Relaxed surfaces of ScTiHf8N12 (P2/m)

Miller indices refer to the conventional cell with roughly a = 10.5 Å, b = 3.2 Å, c = 8.8 Å, beta = 113.0°. A slab's termination, or an adsorbate's site, needn't be the most stable one. Unless it was free, the lattice is the bulk crystal's, which may come from another functional.

A (10-1) slab (32 Hf, 48 N, 4 Sc and 4 Ti atoms), relaxed in r2SCAN:
88
Lattice="6.3511 0 0 0 10.7919 0 0 0 30.8369" pbc="T T F"
Sc 3.176 2.342 7.569
N 1.693 3.513 8.244
N 4.658 3.513 8.244
N 0 9.14 8.372
N 3.176 9.17 8.386
Hf 0 4.718 8.877
Hf 3.176 4.862 9.045
Hf 1.555 10.211 9.088
Hf 4.797 10.211 9.088
N 3.176 1.18 9.277
N 1.563 6.233 9.393
N 4.788 6.233 9.393
N 0 1.035 9.601
Hf 0 7.688 9.892
Hf 3.176 7.761 9.894
Hf 1.543 2.34 10.22
Hf 4.809 2.34 10.22
N 1.589 8.977 10.681
N 4.763 8.977 10.681
N 0 3.895 10.805
N 3.176 3.939 10.894
Ti 1.569 5.43 11.501
Ti 4.782 5.43 11.501
N 0 6.833 12.088
N 3.176 6.833 12.104
N 1.597 1.802 12.226
N 4.754 1.802 12.226
Hf 1.586 8.291 12.644
Hf 4.765 8.291 12.644
Hf 0 3.054 12.982
Hf 3.176 3.068 12.974
N 0 9.682 13.386
N 3.176 9.687 13.38
N 1.584 4.534 13.521
N 4.768 4.534 13.521
Hf 1.591 0.439 13.798
Hf 4.76 0.439 13.798
Hf 0 5.886 14.248
Hf 3.176 5.893 14.245
N 3.176 1.644 14.574
N 0 1.652 14.568
N 1.59 7.391 14.797
N 4.761 7.391 14.797
Sc 0 8.885 15.419
Sc 3.176 8.884 15.418
N 1.586 10.378 16.04
N 4.766 10.378 16.04
N 0 5.333 16.263
N 3.176 5.325 16.269
Hf 0 1.084 16.592
Hf 3.176 1.091 16.589
Hf 1.585 6.537 17.039
Hf 4.767 6.537 17.039
N 1.592 2.443 17.316
N 4.759 2.443 17.316
N 0 8.082 17.457
N 3.176 8.087 17.451
Hf 0 3.909 17.863
Hf 3.176 3.923 17.855
Hf 1.59 9.478 18.193
Hf 4.762 9.478 18.192
N 1.578 5.175 18.611
N 4.773 5.175 18.611
N 0 0.144 18.733
N 3.176 0.143 18.749
Ti 1.607 1.547 19.335
Ti 4.745 1.547 19.335
N 0 3.038 19.943
N 3.176 3.082 20.032
N 1.587 8.792 20.155
N 4.764 8.792 20.155
Hf 1.633 4.637 20.617
Hf 4.718 4.637 20.617
Hf 0 10.008 20.943
Hf 3.176 10.081 20.945
N 3.176 5.942 21.236
N 1.613 0.743 21.444
N 4.739 0.743 21.444
N 0 5.796 21.56
Hf 1.621 7.557 21.749
Hf 4.73 7.557 21.749
Hf 0 2.115 21.791
Hf 3.176 2.259 21.96
N 0 8.599 22.451
N 3.176 8.628 22.465
N 1.482 3.464 22.593
N 4.869 3.464 22.593
Sc 0 4.634 23.268
